Relaxed point defects in SnCuI3 (R-3)

Each is one defect in a periodic cell, named by the atoms that it adds and removes. Nearby atoms may have rearranged, and its site needn't be the most stable one. Unless it was free, the lattice is the bulk crystal's, which may come from another functional.

One interstitial H atom (Cu10HI30Sn10, charge +1), relaxed in r2SCAN+rVV10:
51
Lattice="0 -8.7869 -7.0855 11.4145 -6.5902 0 -3.8048 -10.9836 7.0855" pbc="T T T"
I 6.317 -11.034 -5.587
I 2.518 -8.826 -5.591
I 2.571 -13.064 -5.499
I 10.08 -17.581 -5.405
I 6.363 -15.439 -5.418
I 10.145 -13.185 -5.376
Cu 3.837 -10.933 -4.856
Sn 3.795 -15.312 -3.551
H 4.259 -10.165 -3.576
Sn 0.05 -8.815 -3.557
Sn 7.562 -13.171 -3.55
Sn 0.029 -13.148 -3.534
Cu 0 -17.575 -2.217
Cu 7.643 -17.516 -2.194
Cu 3.897 -10.843 -2.199
Cu -0.017 -4.413 -2.206
I 8.887 -19.667 -1.68
I 5.153 -17.483 -1.721
I 1.232 -15.43 -1.67
I 8.895 -15.356 -1.71
I 8.916 -10.987 -1.712
I 1.253 -6.546 -1.695
I 5.036 -13.074 -1.604
I 1.39 -10.949 -1.607
I 5.123 -8.72 -1.463
I 6.323 -19.873 1.66
I 2.583 -17.496 1.65
I -1.34 -15.45 1.687
I 6.303 -15.346 1.661
I 2.566 -13.189 1.66
I 6.381 -10.956 1.683
I -1.232 -10.878 1.655
I 2.526 -8.757 1.722
I -1.2 -6.586 1.692
Cu 7.593 -22.005 2.198
Cu 3.814 -15.333 2.169
Cu 7.602 -8.796 2.222
Cu 0.038 -8.745 2.192
Sn 3.792 -19.785 3.49
Sn -0.006 -17.605 3.507
Sn 7.613 -17.571 3.529
Sn 7.621 -13.182 3.541
Sn -0.013 -13.149 3.505
Sn 3.82 -11.001 3.559
Cu 3.781 -15.43 4.831
I 1.289 -15.428 5.321
I 5.006 -17.597 5.363
I 5.043 -13.306 5.399
I -2.585 -13.241 5.382
I 1.227 -10.952 5.387
I -2.49 -8.82 5.4

One interstitial H atom (Cu10HI30Sn10, charge -1), relaxed in r2SCAN+rVV10:
51
Lattice="0 -8.7869 -7.0855 11.4145 -6.5902 0 -3.8048 -10.9836 7.0855" pbc="T T T"
I 6.334 -11.038 -5.556
I 6.297 -15.257 -5.418
I 2.646 -9.094 -5.422
I 10.153 -13.15 -5.326
Cu 3.781 -11.358 -4.849
Sn -0.042 -13.151 -3.643
H 3.996 -12.38 -3.603
Sn 0.064 -8.919 -3.58
Sn 3.806 -6.786 -3.587
Sn 3.816 -14.541 -3.497
Sn 7.569 -13.136 -3.412
Cu 3.878 -11.403 -2.308
Cu 0.037 -4.507 -2.255
Cu 7.521 -17.552 -2.183
Cu 0.041 -17.48 -2.234
I 5.047 -17.365 -1.754
I 5.005 -9.087 -1.772
I 8.814 -19.688 -1.688
I 8.893 -15.458 -1.701
I 1.213 -15.299 -1.682
I 8.984 -10.948 -1.674
I 1.231 -6.685 -1.734
I 1.357 -11.067 -1.627
I 5.404 -13.209 -1.068
I 2.187 -4.49 1.21
I 2.54 -17.56 1.608
I 9.998 -8.763 1.594
I 6.42 -19.801 1.657
I -1.306 -15.438 1.694
I 2.608 -13.223 1.707
I -1.211 -10.899 1.7
I -1.32 -6.665 1.66
I 6.266 -15.482 1.798
I 6.366 -10.785 1.783
I 2.543 -8.595 1.829
Cu 7.618 -21.982 2.181
Cu 3.762 -15.415 2.237
Cu 0.057 -8.747 2.192
Cu 7.545 -8.592 2.254
Sn 3.748 -19.863 3.429
Sn 0.055 -13.202 3.5
Sn 7.628 -17.608 3.613
Sn 7.553 -13.162 3.59
Sn 3.786 -10.777 3.598
Cu 3.834 -15.383 4.888
I 1.33 -15.468 5.321
I 5.003 -17.582 5.385
I -2.537 -13.328 5.365
I 5.041 -13.228 5.449
I 1.188 -10.891 5.415
I -2.454 -8.739 5.428

One interstitial H atom (Cu10HI30Sn10, atomic moments summing to 0.8 μB), relaxed in r2SCAN+rVV10:
51
Lattice="0 -8.7869 -7.0855 11.4145 -6.5902 0 -3.8048 -10.9836 7.0855" pbc="T T T"
I 6.299 -11.004 -5.54
I 2.566 -8.898 -5.51
I 10.076 -17.596 -5.43
I 6.352 -15.425 -5.404
I 10.135 -13.164 -5.366
Cu 3.752 -11.083 -4.875
Sn 0.037 -13.157 -3.563
H 3.962 -11.871 -3.555
Sn 0.04 -8.835 -3.56
Sn 7.58 -8.841 -3.599
Sn 3.807 -6.679 -3.565
Sn 3.8 -15.277 -3.516
Sn 7.543 -13.166 -3.502
Cu -0.025 -17.591 -2.19
Cu 7.593 -17.548 -2.22
Cu 3.883 -11.092 -2.207
Cu -0.016 -4.434 -2.234
I 8.863 -19.685 -1.684
I 5.109 -17.523 -1.705
I 1.213 -15.436 -1.675
I 8.87 -15.408 -1.706
I 8.925 -10.985 -1.679
I 1.228 -6.583 -1.703
I 1.347 -10.986 -1.589
I 5.064 -8.881 -1.619
I 5.161 -13.238 -1.373
I 2.446 -4.449 1.443
I 2.564 -17.528 1.645
I 6.369 -19.85 1.653
I -1.322 -15.433 1.671
I 6.294 -15.403 1.718
I 2.56 -13.228 1.684
I -1.23 -10.894 1.681
I 6.366 -10.932 1.706
I 2.517 -8.733 1.75
I -1.237 -6.614 1.682
Cu 7.613 -22.003 2.179
Cu 3.802 -15.378 2.197
Cu 0.025 -8.752 2.219
Cu 7.603 -8.781 2.212
Sn -0.015 -13.198 3.518
Sn 7.601 -17.602 3.557
Sn 7.62 -13.174 3.563
Sn 3.796 -10.989 3.573
Cu 3.826 -15.404 4.867
I 1.326 -15.43 5.339
I 5.026 -17.577 5.394
I -2.578 -13.273 5.399
I 5.054 -13.256 5.425
I 1.213 -10.956 5.404
I -2.508 -8.807 5.431
